Relaxed structures from a DFT study of these cases:
- N on O's site with added H near the interface of amorphous SiO2 on amorphous InGaZnO4 (model 2)
- N on O's site near the interface of amorphous SiO2 on amorphous InGaZnO4 (model 2)

They can include metastable forms and reference structures, such as a clean host or a free molecule. Learned potentials proposed many of the starting structures, and made any amorphous part.

A periodic cell (Ga20HIn20NO149Si35Zn20, charge +2, net moment 2 μB), relaxed in r2SCAN:
246
Lattice="11 0 0 0 11 0 0 0 26.7144" pbc="T T T"
In 8.377 5.801 0.092
In 0.026 9.035 0.097
Zn 9.026 1.205 0.233
O 6.995 1.477 0.171
O 3.518 9.062 0.157
Zn 10.727 3.547 0.602
O 7.239 3.969 0.561
O 6.679 6.924 0.767
Zn 5.88 0.193 0.938
O 6.772 9.497 0.93
Ga 2.559 10.517 1.112
O 9.737 10.589 1.057
Zn 2.68 7.552 1.234
O 9.745 7.853 1.331
Zn 2.347 2.547 1.688
O 3.944 6.21 1.711
O 4.241 0.051 1.811
O 9.567 2.422 1.823
O 1.464 9.179 1.839
O 1.026 4.071 2.009
O 9.08 5.347 2.097
O 1.625 0.846 2.186
In 8.437 9.197 2.281
Zn 10.701 6.571 2.371
Zn 10.572 0.71 2.482
In 7.89 3.435 2.577
In 5.703 6.634 2.608
O 3.465 3.272 3.023
O 1.484 6.828 2.952
In 2.807 5.217 3.182
O 6.609 1.998 3.383
O 7.456 7.619 3.467
Ga 4.608 10.224 3.451
O 9.025 10.797 3.518
O 6.754 5.048 3.647
Ga 1.678 8.568 3.648
O 3.589 8.713 3.721
In 0.044 3.558 3.757
Ga 8.493 5.971 3.84
O 6.421 10.175 3.785
Zn 4.804 2.357 3.996
O 0.131 1.57 4.22
Zn 1.938 0.807 4.295
O 9.146 4.047 4.396
O 10.058 6.735 4.439
O 3.903 0.568 4.508
Ga 7.309 0.689 4.492
O 4.428 6.195 4.457
O 0.944 9.974 4.644
O 1.522 4.608 5.055
Zn 6.922 8.635 5.137
Zn 10.054 10.945 5.192
Ga 5.747 5.092 5.329
Ga 3.751 7.649 5.5
O 8.662 1.285 5.646
O 4.595 3.577 5.608
O 1.842 7.733 5.561
O 5.074 8.946 5.988
O 8.421 9.533 6.031
Ga 2.763 3.562 6.06
In 0.27 6.303 6.094
O 6.672 6.705 6.122
O 6.218 0.924 6.242
O 2.304 1.756 6.187
In 9.034 3.224 6.386
O 7.061 4.202 6.415
Ga 1.139 9.43 6.478
In 4.36 10.976 6.504
O 10.984 10.912 6.923
O 9.574 5.285 7.107
O 4.007 6.624 7.129
Zn 6.139 2.675 7.247
Zn 7.894 0.406 7.327
Ga 7.77 5.787 7.311
O 2.732 9.83 7.281
Ga 0.865 1.458 7.367
O 10.876 2.991 7.373
O 10.919 8.269 7.439
Zn 5.616 7.692 7.523
Ga 9.12 8.829 7.552
O 2.791 4.01 7.831
O 8.066 2.269 8.138
O 1.086 6.06 8.197
O 8.272 7.4 8.34
Ga 2.953 5.809 8.366
O 4.468 0.566 8.563
Zn 10.953 4.489 8.607
O 8.431 10.127 8.748
Zn 3.352 2.381 8.762
O 1.65 1.368 9.016
O 5.413 3.044 8.986
O 7.133 5.329 9.053
O 5.477 8.731 9.052
Ga 0.676 7.758 9.236
In 3.584 9.668 9.19
O 2.601 7.723 9.643
Ga 8.642 2.69 9.822
Ga 8.711 6.193 9.826
Ga 5.648 4.632 9.876
O 3.908 5.447 9.979
O 0.512 9.534 9.967
Zn 9.896 10.613 9.991
O 9.499 4.401 10.098
O 10.029 1.541 10.217
O 10.366 7.014 10.295
In 7.109 8.996 10.258
In 5.304 1.317 10.41
Ga 0.807 2.022 10.494
O 3.583 2.458 10.734
O 1.161 3.831 10.839
O 7.359 2.166 11.09
O 3.513 10.53 11.09
Ga 3.554 7.087 11.226
O 7.869 7.164 11.169
O 6.146 10.612 11.346
Ga 3.009 4.077 11.398
O 8.791 9.776 11.495
O 5.826 4.755 11.7
In 1.552 10.021 11.69
Zn 10.718 4.76 11.804
O 5.217 7.799 11.832
O 1.046 1.064 12.029
O 2.792 5.74 12.315
In 9.645 7.955 12.28
In 7.731 0.439 12.425
O 2.671 8.309 12.439
Zn 6.765 3.39 12.66
In 6.645 6.44 12.752
In 4.472 9.594 12.752
O 10.715 6.278 12.941
O 3.442 3.374 13.116
Zn 1.417 7.014 13.327
O 0.269 9.145 13.274
H 9.934 2.495 13.431
O 10.084 3.472 13.448
In 2.248 1.723 13.541
O 6.234 1.769 13.492
O 7.887 4.805 13.494
O 9.151 0.915 13.773
O 8.133 7.636 13.812
O 2.403 10.61 13.858
In 3.514 5.056 14.262
O 5.54 10.46 14.265
O 5.287 6.26 14.422
Si 9.014 4.224 14.517
Si 1.082 9.883 14.509
Si 5.628 0.983 14.791
Si 9.547 0.119 15.122
O 2.214 6.43 15.147
O 0.159 0.014 15.165
O 4.141 1.558 15.212
O 1.853 2.789 15.241
O 8.779 9.7 15.167
Si 8.152 8.231 15.322
O 8.218 3.132 15.413
O 4.029 8.245 15.633
N 9.83 5.096 15.73
Si 5.313 7.261 15.731
O 1.446 8.834 15.66
O 6.614 8.172 15.83
O 6.568 1.239 16.095
Si 3.173 2.55 16.094
Si 2.541 7.738 16.08
O 3.98 4.026 16.198
O 8.997 7.444 16.447
O 9.158 0.911 16.463
Si 7.96 1.974 16.517
O 5.122 6.273 16.997
Si 9.372 6.012 17.108
O 2.897 1.994 17.544
Si 4.678 4.81 17.493
O 2.526 7.563 17.666
O 8.166 5.255 17.895
O 8.03 2.583 18.004
O 5.921 3.947 17.963
O 10.496 6.294 18.234
O 0.605 0.84 18.431
Si 7.428 3.973 18.557
O 3.605 4.878 18.667
Si 1.879 1.822 18.777
Si 2.554 7.962 19.241
O 1.316 3.247 19.275
O 9.802 9.807 19.333
O 2.968 9.5 19.494
Si 10.773 0.097 19.621
Si 10.828 6.618 19.792
O 1.11 7.593 19.836
O 2.839 1.133 19.884
O 3.625 7.075 20.046
O 7.43 3.995 20.165
Si 3.77 5.482 20.178
O 9.85 1.176 20.421
Si 2.524 10.68 20.522
O 0.098 5.204 20.557
O 9.671 7.473 20.551
Si 1.218 4.035 20.689
O 5.237 5.253 20.737
Si 9.254 9.029 20.694
O 0.926 10.582 20.651
O 7.663 9.079 21.049
O 2.629 4.757 21.051
Si 6.498 4.517 21.394
O 0.951 2.897 21.81
Si 9.343 0.634 21.87
O 9.791 10.027 21.917
O 7.723 0.574 21.988
O 3.173 10.624 21.974
O 5.905 3.288 22.265
O 7.305 5.569 22.287
Si 7.191 10.045 22.291
O 5.601 9.9 22.362
O 10.004 1.564 23.01
Si 4.364 10.672 23.038
Si 0.438 2.299 23.21
O 4.883 1.147 23.433
O 9.586 5.008 23.427
O 8.846 7.444 23.439
Si 8.244 5.929 23.547
Si 5.325 2.678 23.623
O 7.784 9.751 23.785
O 1.369 1.244 24.047
O 3.968 3.415 24.195
O 0.465 3.513 24.266
O 0.914 6.045 24.296
Si 8.843 8.713 24.441
O 3.832 9.954 24.382
Si 10.756 4.926 24.511
O 6.473 2.866 24.77
O 3.204 7.373 24.816
O 7.522 5.676 24.944
O 10.259 9.279 24.923
Si 2.043 6.397 25.397
Si 3.981 8.693 25.367
O 5.568 8.367 25.458
Si 1.203 1.283 25.667
Si 3.464 3.554 25.72
O 8.151 8.194 25.849
O 2.736 4.982 25.93
O 10.216 4.946 26.068
O 10.787 1.848 26.226
O 2.385 2.379 26.268
O 1.522 10.827 26.297
Si 6.366 2.938 26.383
O 1.297 7.171 26.613
Si 6.708 8.265 26.564
O 4.758 3.2 26.688

A periodic cell (Ga20HIn20NO149Si35Zn20), relaxed in r2SCAN:
246
Lattice="11 0 0 0 11 0 0 0 26.7144" pbc="T T T"
In 8.409 5.815 0.106
In 0.003 9.042 0.075
Zn 9.04 1.169 0.236
O 7.001 1.472 0.155
O 3.532 9.06 0.166
O 7.259 3.971 0.541
Zn 10.733 3.532 0.613
O 6.709 6.93 0.758
O 6.795 9.506 0.919
Zn 5.908 0.205 0.992
O 9.751 10.553 1.001
Ga 2.554 10.529 1.109
Zn 2.672 7.566 1.244
O 9.734 7.812 1.3
Zn 2.366 2.554 1.712
O 3.958 6.237 1.699
O 4.24 0.06 1.8
O 9.554 2.421 1.802
O 1.449 9.184 1.82
O 1.03 4.079 2.017
O 9.082 5.334 2.108
O 1.636 0.856 2.165
In 8.487 9.232 2.267
Zn 10.575 0.726 2.446
Zn 10.704 6.566 2.369
In 7.892 3.438 2.58
In 5.717 6.661 2.602
O 1.487 6.836 2.946
O 3.531 3.318 2.974
In 2.829 5.237 3.186
O 6.606 1.991 3.355
O 7.467 7.637 3.464
Ga 4.57 10.254 3.459
O 8.939 10.811 3.544
O 6.748 5.061 3.644
Ga 1.643 8.589 3.641
O 3.548 8.743 3.71
In 0.046 3.596 3.777
Ga 8.488 5.982 3.845
O 6.367 10.181 3.769
Zn 4.819 2.38 4.013
Zn 1.924 0.828 4.264
O 0.159 1.629 4.251
Ga 7.364 0.661 4.428
O 9.141 4.069 4.407
O 4.429 6.241 4.432
O 10.061 6.742 4.435
O 3.868 0.612 4.495
O 0.93 10.007 4.623
Zn 10.088 0.085 5.146
O 1.532 4.63 5.07
Zn 6.885 8.673 5.118
Ga 5.73 5.123 5.328
Ga 3.721 7.697 5.471
O 1.801 7.766 5.549
O 8.63 1.336 5.648
O 4.569 3.624 5.594
O 5.033 8.992 5.975
Ga 2.759 3.595 6.105
In 0.25 6.327 6.112
O 6.647 6.715 6.122
O 8.302 9.564 6.109
O 6.176 0.953 6.237
O 2.351 1.779 6.263
In 9.027 3.237 6.406
O 7.041 4.211 6.415
In 4.309 0.048 6.509
Ga 1.092 9.469 6.465
O 10.973 10.951 6.927
O 9.55 5.304 7.128
O 3.975 6.669 7.067
Zn 7.862 0.374 7.284
Zn 6.149 2.672 7.264
Ga 7.729 5.784 7.325
O 2.693 9.865 7.27
Ga 0.875 1.471 7.394
O 10.88 3.009 7.401
O 10.868 8.295 7.428
Zn 5.583 7.734 7.495
Ga 9.055 8.827 7.577
O 2.795 4.073 7.871
O 8.049 2.254 8.135
O 1.075 6.085 8.188
Ga 2.964 5.893 8.36
O 8.188 7.399 8.354
O 4.433 0.592 8.589
Zn 10.967 4.505 8.639
Zn 3.339 2.451 8.821
O 8.385 10.118 8.789
O 5.399 3.055 8.995
O 1.655 1.4 9.058
O 7.161 5.254 9.075
O 5.427 8.724 9.058
Ga 0.654 7.79 9.219
In 3.55 9.693 9.176
O 2.566 7.75 9.617
Ga 8.61 2.681 9.812
Ga 8.7 6.166 9.818
Ga 5.634 4.633 9.921
O 4.065 5.655 9.867
O 0.496 9.557 9.988
Zn 9.843 10.575 10.024
O 9.494 4.373 10.123
O 9.977 1.509 10.214
O 10.305 7.067 10.22
In 7.065 8.941 10.274
In 5.297 1.336 10.417
Ga 0.735 1.978 10.514
O 3.638 2.549 10.8
O 1.079 3.784 10.864
O 7.347 2.144 11.093
O 3.486 10.544 11.083
Ga 3.647 7.066 11.165
O 7.866 7.118 11.178
O 6.106 10.6 11.321
O 8.745 9.731 11.527
Ga 2.826 3.947 11.586
In 1.558 10.003 11.707
O 5.824 4.712 11.755
O 5.282 7.81 11.844
Zn 10.586 4.633 11.887
O 0.951 1.022 12.057
O 2.925 5.689 12.276
In 9.638 7.906 12.272
In 7.666 0.397 12.424
O 2.714 8.269 12.394
Zn 6.876 3.375 12.691
In 4.474 9.601 12.721
O 10.796 6.264 12.794
In 6.694 6.388 12.781
O 2.929 3.33 13.337
Zn 1.462 6.971 13.255
O 0.279 9.055 13.278
H 9.824 2.459 13.435
O 8.04 4.773 13.402
O 6.172 1.775 13.464
O 10.175 3.377 13.546
O 9.109 0.88 13.737
In 1.718 1.684 13.816
O 8.17 7.596 13.848
O 2.351 10.583 13.866
O 5.547 10.453 14.236
In 3.532 5.046 14.272
O 5.296 6.228 14.422
Si 1.06 9.812 14.506
Si 9.083 4.25 14.611
Si 5.613 0.975 14.776
O 0.137 0.01 15.076
Si 9.509 0.106 15.095
O 2.217 6.433 15.113
O 8.779 9.681 15.184
O 4.15 1.536 15.255
O 8.101 3.105 15.287
Si 8.165 8.195 15.363
O 1.734 2.523 15.633
O 4.01 8.242 15.598
N 9.867 5.142 15.7
Si 5.301 7.264 15.708
O 1.413 8.827 15.712
O 6.589 8.182 15.785
O 6.583 1.184 16.069
Si 2.53 7.724 16.066
Si 3.214 2.464 16.198
O 3.939 4.005 16.197
O 9.177 0.954 16.411
Si 7.949 1.999 16.448
O 8.923 7.48 16.57
Si 9.419 5.972 17.033
O 5.08 6.278 16.971
Si 4.673 4.805 17.473
O 3.154 1.989 17.715
O 2.557 7.549 17.654
O 8.033 2.607 17.937
O 5.94 3.972 17.917
O 8.201 5.301 17.954
O 10.548 6.294 18.188
O 0.745 0.83 18.445
Si 7.456 4 18.514
O 3.628 4.879 18.674
Si 2.009 1.817 18.839
Si 2.58 7.957 19.223
O 1.401 3.236 19.294
O 9.862 9.827 19.293
O 2.993 9.5 19.476
Si 10.851 0.099 19.601
Si 10.85 6.614 19.732
O 1.143 7.583 19.827
O 2.889 1.123 20.012
O 3.665 7.088 20.032
O 7.414 3.943 20.134
Si 3.8 5.495 20.175
O 9.924 1.187 20.39
O 0.122 5.206 20.526
O 9.705 7.484 20.506
Si 9.292 9.038 20.642
Si 2.558 10.638 20.555
Si 1.251 4.055 20.684
O 5.262 5.264 20.744
O 0.96 10.551 20.663
O 7.699 9.101 20.998
O 2.653 4.792 21.06
Si 6.515 4.483 21.369
Si 9.388 0.643 21.83
O 0.979 2.925 21.813
O 7.766 0.589 21.939
O 9.819 10.034 21.875
O 3.196 10.508 22.005
O 5.898 3.266 22.242
O 7.336 5.508 22.281
Si 7.244 10.057 22.256
O 5.654 9.909 22.351
O 10.035 1.569 22.981
Si 4.404 10.646 23.045
Si 0.465 2.31 23.204
O 4.879 1.142 23.405
O 9.618 5.014 23.427
O 8.812 7.435 23.393
Si 8.259 5.909 23.54
Si 5.329 2.669 23.611
O 7.844 9.77 23.746
O 1.392 1.251 24.035
O 3.977 3.412 24.183
O 0.483 3.515 24.268
O 0.941 6.042 24.29
Si 8.873 8.697 24.405
O 3.894 9.956 24.406
Si 10.781 4.93 24.518
O 6.482 2.855 24.751
O 3.22 7.383 24.81
O 7.557 5.665 24.947
O 10.315 9.197 24.858
Si 2.063 6.404 25.398
Si 4.006 8.687 25.387
O 5.587 8.345 25.462
Si 1.225 1.29 25.662
Si 3.481 3.556 25.714
O 8.167 8.211 25.816
O 2.764 4.989 25.918
O 10.242 4.946 26.072
O 10.806 1.847 26.214
O 2.402 2.388 26.255
O 1.554 10.83 26.268
Si 6.387 2.935 26.371
O 1.31 7.171 26.607
Si 6.738 8.275 26.561
O 4.78 3.206 26.669

A periodic cell (Ga20HIn20NO149Si35Zn20, charge +1, net moment 1 μB), relaxed in r2SCAN:
246
Lattice="11 0 0 0 11 0 0 0 26.7144" pbc="T T T"
In 8.407 5.862 0.133
In 10.991 9.038 0.064
O 3.492 9.065 0.124
Zn 9.034 1.173 0.243
O 7 1.5 0.173
Zn 10.723 3.543 0.613
O 7.238 4.003 0.573
O 6.657 6.948 0.751
O 6.763 9.52 0.923
Zn 5.892 0.228 0.975
O 9.738 10.546 0.999
Ga 2.54 10.516 1.101
Zn 2.666 7.558 1.228
O 9.71 7.792 1.275
Zn 2.363 2.539 1.716
O 3.937 6.231 1.721
O 4.231 0.041 1.791
O 9.564 2.424 1.826
O 1.452 9.165 1.826
O 1.033 4.066 2.017
O 9.082 5.335 2.119
O 1.629 0.84 2.168
In 8.466 9.223 2.248
Zn 10.572 0.705 2.445
Zn 10.694 6.581 2.376
In 7.885 3.437 2.581
In 5.702 6.654 2.61
O 3.507 3.292 3.012
O 1.472 6.823 2.967
In 2.808 5.218 3.19
O 6.609 1.978 3.359
Ga 4.572 10.232 3.442
O 7.459 7.628 3.456
O 8.939 10.788 3.542
Ga 1.671 8.571 3.643
O 6.743 5.056 3.654
O 3.572 8.711 3.722
In 0.028 3.556 3.755
Ga 8.484 5.98 3.847
O 6.364 10.162 3.789
Zn 4.822 2.355 4.015
Zn 1.928 0.803 4.256
O 0.159 1.598 4.265
Ga 7.372 0.643 4.417
O 9.138 4.063 4.408
O 10.046 6.756 4.445
O 3.873 0.583 4.493
O 4.42 6.205 4.47
O 0.954 9.975 4.64
Zn 10.087 0.046 5.142
O 1.524 4.602 5.071
Zn 6.895 8.657 5.119
Ga 5.74 5.1 5.336
Ga 3.736 7.652 5.511
O 8.631 1.314 5.648
O 4.588 3.586 5.619
O 1.831 7.733 5.576
O 5.039 8.951 6.005
Ga 2.761 3.555 6.083
In 0.27 6.305 6.082
O 6.669 6.715 6.128
O 8.31 9.553 6.111
O 6.176 0.936 6.248
O 2.353 1.74 6.264
In 9.015 3.218 6.391
O 7.05 4.212 6.433
In 4.319 0.004 6.495
Ga 1.117 9.443 6.478
O 10.964 10.909 6.929
O 9.576 5.292 7.104
Zn 6.133 2.663 7.243
O 4.005 6.626 7.153
Zn 7.862 0.375 7.28
Ga 7.773 5.8 7.31
O 2.71 9.832 7.298
Ga 0.853 1.447 7.368
O 10.864 2.984 7.376
O 10.903 8.27 7.447
Zn 5.618 7.715 7.516
Ga 9.108 8.843 7.562
O 2.782 4.008 7.859
O 8.058 2.256 8.157
O 1.08 6.065 8.208
Ga 2.946 5.805 8.378
O 8.282 7.401 8.364
O 4.453 0.551 8.581
Zn 10.927 4.5 8.574
Zn 3.323 2.346 8.766
O 8.435 10.139 8.78
O 1.607 1.37 9.038
O 5.389 3.044 8.987
O 7.157 5.32 9.052
O 5.482 8.709 9.079
Ga 0.671 7.756 9.234
In 3.592 9.648 9.188
O 2.603 7.707 9.667
Ga 8.635 2.698 9.829
Ga 8.719 6.196 9.841
Ga 5.67 4.633 9.856
O 3.904 5.419 10.005
O 0.52 9.53 9.976
Zn 9.916 10.627 9.978
O 9.518 4.404 10.106
In 7.14 9.008 10.248
O 10.008 1.549 10.293
O 10.379 7.01 10.319
In 5.324 1.307 10.387
Ga 0.791 2.039 10.52
O 3.561 2.398 10.761
O 1.198 3.824 10.912
O 7.34 2.178 11.096
O 3.526 10.511 11.101
O 7.88 7.177 11.183
Ga 3.538 7.086 11.258
Ga 3.075 4.095 11.362
O 6.168 10.61 11.363
O 8.82 9.786 11.508
O 5.883 4.783 11.665
In 1.559 10.027 11.693
Zn 10.751 4.789 11.816
O 5.207 7.78 11.856
O 1.087 1.076 12.045
O 2.759 5.73 12.334
In 9.659 7.975 12.288
In 7.779 0.465 12.403
O 2.672 8.315 12.468
Zn 6.672 3.387 12.686
In 6.652 6.444 12.766
In 4.498 9.587 12.751
O 3.751 3.417 13.036
O 10.717 6.301 12.968
In 2.507 1.759 13.348
O 0.295 9.192 13.296
H 9.973 2.508 13.446
O 10.04 3.492 13.438
Zn 1.415 7.042 13.358
O 6.284 1.734 13.526
O 7.822 4.79 13.559
O 9.172 0.897 13.798
O 8.151 7.63 13.824
O 2.449 10.661 13.859
In 3.483 5.037 14.263
O 5.533 10.433 14.3
O 5.276 6.262 14.434
Si 8.98 4.204 14.534
Si 1.129 9.942 14.515
Si 5.653 0.953 14.812
O 2.006 2.982 14.983
Si 9.574 0.105 15.143
O 0.188 0.036 15.208
O 4.161 1.559 15.194
O 2.223 6.444 15.168
O 8.827 9.674 15.197
Si 8.174 8.215 15.336
O 8.217 3.103 15.448
N 9.819 5.061 15.748
Si 5.332 7.25 15.745
O 4.057 8.244 15.684
O 1.501 8.876 15.656
O 6.635 8.161 15.841
Si 3.179 2.6 15.997
O 6.563 1.211 16.137
Si 2.558 7.753 16.094
O 4.036 4.024 16.205
O 9.156 0.88 16.488
Si 7.962 1.943 16.546
O 9.003 7.415 16.468
O 5.168 6.264 17.022
Si 9.38 5.985 17.125
O 2.701 2.018 17.377
Si 4.711 4.802 17.504
O 2.512 7.564 17.682
O 8.189 5.226 17.934
O 8.036 2.552 18.036
O 5.937 3.93 18.001
O 10.514 6.276 18.241
O 0.532 0.838 18.393
Si 7.445 3.945 18.59
Si 1.806 1.824 18.693
O 3.612 4.86 18.658
O 1.275 3.24 19.251
Si 2.552 7.948 19.258
O 9.797 9.789 19.327
O 2.981 9.48 19.518
Si 10.748 0.093 19.609
O 2.836 1.125 19.728
Si 10.828 6.606 19.802
O 1.108 7.584 19.859
O 3.62 7.046 20.052
O 7.441 3.968 20.198
Si 3.767 5.452 20.174
O 9.825 1.17 20.409
O 9.662 7.46 20.546
Si 2.533 10.717 20.472
O 0.093 5.192 20.568
O 0.935 10.618 20.62
Si 1.203 4.01 20.678
O 5.231 5.215 20.738
Si 9.245 9.017 20.689
O 2.622 4.719 21.033
O 7.654 9.074 21.035
Si 6.484 4.477 21.415
O 0.943 2.862 21.789
Si 9.329 0.626 21.862
O 9.792 10.023 21.898
O 3.202 10.764 21.916
O 7.709 0.569 21.961
O 5.881 3.236 22.26
O 7.263 5.524 22.333
O 5.583 9.901 22.332
Si 7.175 10.042 22.276
O 9.991 1.555 22.999
Si 4.356 10.681 23.023
Si 0.428 2.287 23.203
O 9.574 5.02 23.431
O 8.778 7.443 23.405
O 4.918 1.114 23.509
Si 5.331 2.661 23.65
Si 8.22 5.92 23.571
O 7.782 9.764 23.762
O 1.361 1.242 24.041
O 3.966 3.398 24.196
O 0.45 3.514 24.238
O 0.913 6.034 24.288
O 3.769 9.904 24.305
Si 8.831 8.707 24.416
Si 10.747 4.925 24.514
O 6.485 2.899 24.776
O 3.211 7.343 24.808
O 10.273 9.214 24.858
O 7.538 5.685 24.986
Si 3.961 8.686 25.343
Si 2.039 6.385 25.396
O 5.556 8.407 25.437
Si 1.2 1.284 25.667
Si 3.463 3.544 25.725
O 8.129 8.226 25.829
O 2.73 4.969 25.926
O 10.218 4.942 26.07
O 10.786 1.858 26.217
O 2.389 2.369 26.26
O 1.515 10.822 26.275
Si 6.379 2.965 26.395
O 1.293 7.165 26.603
Si 6.69 8.295 26.556
O 4.763 3.208 26.685

A periodic cell (Ga20HIn20NO149Si35Zn20, charge +2), relaxed in r2SCAN:
246
Lattice="11 0 0 0 11 0 0 0 26.7144" pbc="T T T"
O 4.726 3.181 0.01
In 8.344 5.737 0.02
In 0.001 9.06 0.075
Zn 9.006 1.198 0.223
O 6.973 1.454 0.2
O 3.531 9.068 0.166
Zn 10.727 3.539 0.593
O 7.213 3.95 0.554
O 6.688 6.89 0.729
Zn 5.874 0.133 0.935
O 6.821 9.475 0.898
O 9.742 10.602 1.044
Ga 2.554 10.537 1.107
Zn 2.662 7.594 1.25
O 9.759 7.909 1.363
Zn 2.337 2.562 1.702
O 3.941 6.249 1.685
O 4.231 0.067 1.807
O 9.546 2.442 1.796
O 1.45 9.206 1.828
O 1.018 4.092 2.006
O 9.074 5.371 2.058
O 1.628 0.858 2.202
Zn 10.705 6.573 2.323
In 8.459 9.256 2.3
Zn 10.55 0.762 2.465
In 7.889 3.459 2.58
In 5.714 6.657 2.574
O 1.484 6.862 2.923
O 3.461 3.301 3.024
In 2.815 5.252 3.166
O 6.609 2.046 3.411
O 7.455 7.653 3.446
Ga 4.582 10.263 3.464
O 8.969 10.881 3.542
O 6.757 5.087 3.633
Ga 1.621 8.611 3.646
O 3.535 8.766 3.707
In 0.054 3.625 3.779
Ga 8.497 6.012 3.808
O 6.397 10.21 3.751
Zn 4.806 2.395 4.012
O 0.13 1.635 4.223
Zn 1.929 0.875 4.299
O 9.144 4.087 4.391
O 4.43 6.249 4.408
O 10.073 6.746 4.415
O 3.884 0.613 4.518
Ga 7.34 0.707 4.466
O 0.895 10.036 4.63
O 1.529 4.679 5.053
Zn 6.905 8.671 5.113
Zn 10.059 0.022 5.175
Ga 5.739 5.156 5.313
Ga 3.719 7.711 5.436
O 1.794 7.795 5.532
O 4.588 3.639 5.605
O 8.668 1.343 5.677
O 5.051 9.007 5.939
O 8.412 9.545 5.996
O 2.281 1.848 6.149
Ga 2.764 3.647 6.071
In 0.239 6.348 6.122
O 6.642 6.762 6.124
O 6.221 0.968 6.229
In 9.034 3.311 6.404
O 7.042 4.257 6.4
In 4.372 0.019 6.518
Ga 1.108 9.488 6.465
O 10.987 10.995 6.918
O 3.972 6.681 7.027
O 9.534 5.368 7.137
Zn 6.122 2.729 7.238
O 2.71 9.896 7.249
Zn 7.89 0.459 7.325
Ga 0.868 1.544 7.346
Ga 7.721 5.837 7.327
O 10.874 3.081 7.409
O 10.89 8.333 7.438
Zn 5.544 7.76 7.494
Ga 9.072 8.845 7.527
O 2.812 4.094 7.845
O 7.994 2.344 8.107
O 1.087 6.114 8.184
Ga 2.977 5.922 8.343
O 8.181 7.468 8.381
O 4.434 0.642 8.575
Zn 0.056 4.515 8.738
O 8.413 10.167 8.703
Zn 3.398 2.503 8.811
O 1.712 1.469 8.981
O 5.416 3.056 9.011
O 5.406 8.807 9.018
O 7.158 5.296 9.062
Ga 0.682 7.831 9.23
In 3.496 9.754 9.184
O 2.6 7.765 9.574
Ga 8.598 2.723 9.791
O 4.091 5.673 9.841
Ga 8.715 6.179 9.824
Ga 5.647 4.654 9.923
Zn 9.927 10.583 9.92
O 9.983 1.53 9.979
O 0.611 9.611 9.981
O 9.46 4.399 10.168
O 10.323 7.109 10.226
In 7.107 8.942 10.172
Ga 0.703 2.034 10.387
In 5.219 1.299 10.508
O 1.026 3.872 10.687
O 3.662 2.678 10.791
O 7.396 2.125 11.094
Ga 3.637 7.106 11.118
O 3.516 10.676 11.07
O 7.869 7.131 11.178
O 6.145 10.559 11.28
O 8.811 9.757 11.392
Ga 2.721 4.021 11.544
O 5.936 4.7 11.749
O 5.28 7.786 11.783
In 1.571 10.169 11.781
O 0.821 1.126 11.937
Zn 10.569 4.581 11.958
O 2.892 5.768 12.217
In 7.733 0.392 12.335
In 9.62 7.953 12.253
O 2.719 8.388 12.338
In 4.542 9.593 12.618
Zn 6.886 3.328 12.719
O 10.783 6.279 12.787
In 6.654 6.383 12.762
Zn 1.429 7.128 13.195
O 6.073 1.717 13.331
O 2.574 3.462 13.292
O 0.24 9.052 13.275
O 10.343 3.242 13.493
O 8.072 4.545 13.672
In 1.135 1.959 13.805
O 8.143 7.493 13.812
O 2.01 10.87 13.878
O 8.332 10.885 14.133
In 3.388 5.093 14.249
O 5.238 10.466 14.268
O 5.213 6.227 14.379
Si 0.873 9.934 14.531
Si 9.234 3.819 14.575
Si 5.415 1.007 14.662
O 3.987 1.696 15.062
O 2.086 6.532 15.051
O 10.771 10.972 15.11
O 8.496 2.637 15.426
Si 8.105 7.8 15.409
Si 9.218 10.54 15.394
O 3.95 8.265 15.549
O 1.567 2.722 15.643
Si 5.221 7.273 15.668
O 6.549 8.157 15.723
O 1.385 8.967 15.7
O 9.176 8.955 15.721
N 10.108 4.709 15.813
H 0.055 4.34 15.907
O 6.335 1.266 15.975
Si 2.454 7.813 16.015
Si 3.081 2.523 16.099
O 3.852 4.055 16.162
O 8.416 6.572 16.39
Si 7.804 1.639 16.52
O 8.724 0.33 16.694
O 4.981 6.316 16.946
Si 9.444 5.591 17.148
Si 4.697 4.801 17.404
O 3.064 1.932 17.58
O 2.462 7.555 17.591
O 6.082 4.07 17.659
O 7.763 2.221 18.018
O 10.508 6.35 18.103
O 8.584 4.689 18.163
O 0.674 0.814 18.401
Si 7.389 3.688 18.544
O 3.772 4.736 18.698
Si 1.968 1.781 18.757
O 1.378 3.211 19.226
Si 2.542 7.939 19.165
O 9.832 9.795 19.286
O 2.962 9.471 19.441
Si 10.809 0.079 19.579
Si 10.819 6.603 19.695
O 1.113 7.555 19.791
O 2.871 1.097 19.915
O 3.643 7.041 19.907
O 7.147 3.729 20.124
Si 3.796 5.466 20.156
O 9.882 1.158 20.382
O 0.071 5.163 20.421
O 9.663 7.452 20.462
Si 2.538 10.629 20.503
Si 1.216 4.025 20.621
Si 9.264 9.015 20.636
O 0.94 10.551 20.627
O 5.206 5.316 20.867
O 2.598 4.793 20.994
O 7.675 9.074 21.008
Si 6.426 4.425 21.395
Si 9.376 0.611 21.833
O 0.955 2.912 21.774
O 9.808 9.999 21.87
O 7.757 0.557 21.974
O 3.181 10.523 21.954
O 7.409 5.407 22.186
O 5.804 3.252 22.306
Si 7.219 10.028 22.267
O 5.629 9.899 22.363
O 10.041 1.544 22.971
Si 4.357 10.62 23.03
Si 0.467 2.293 23.178
O 9.65 4.978 23.389
O 8.822 7.383 23.369
O 4.808 1.107 23.456
Si 8.274 5.847 23.472
Si 5.253 2.632 23.661
O 7.816 9.705 23.755
O 1.384 1.234 24.034
O 3.912 3.389 24.234
O 0.509 3.496 24.252
O 0.942 6.034 24.308
Si 8.861 8.64 24.388
O 3.82 9.895 24.366
Si 10.792 4.906 24.498
O 6.414 2.808 24.795
O 7.528 5.584 24.857
O 3.234 7.328 24.867
O 10.284 9.184 24.87
Si 2.043 6.385 25.435
Si 3.997 8.666 25.381
O 5.588 8.37 25.457
Si 1.186 1.281 25.653
Si 3.432 3.54 25.761
O 8.174 8.109 25.803
O 10.219 4.926 26.044
O 2.708 4.964 25.989
O 10.765 1.844 26.201
O 2.354 2.365 26.296
O 1.509 10.827 26.292
Si 6.329 2.901 26.406
Si 6.745 8.241 26.542
O 1.285 7.178 26.629
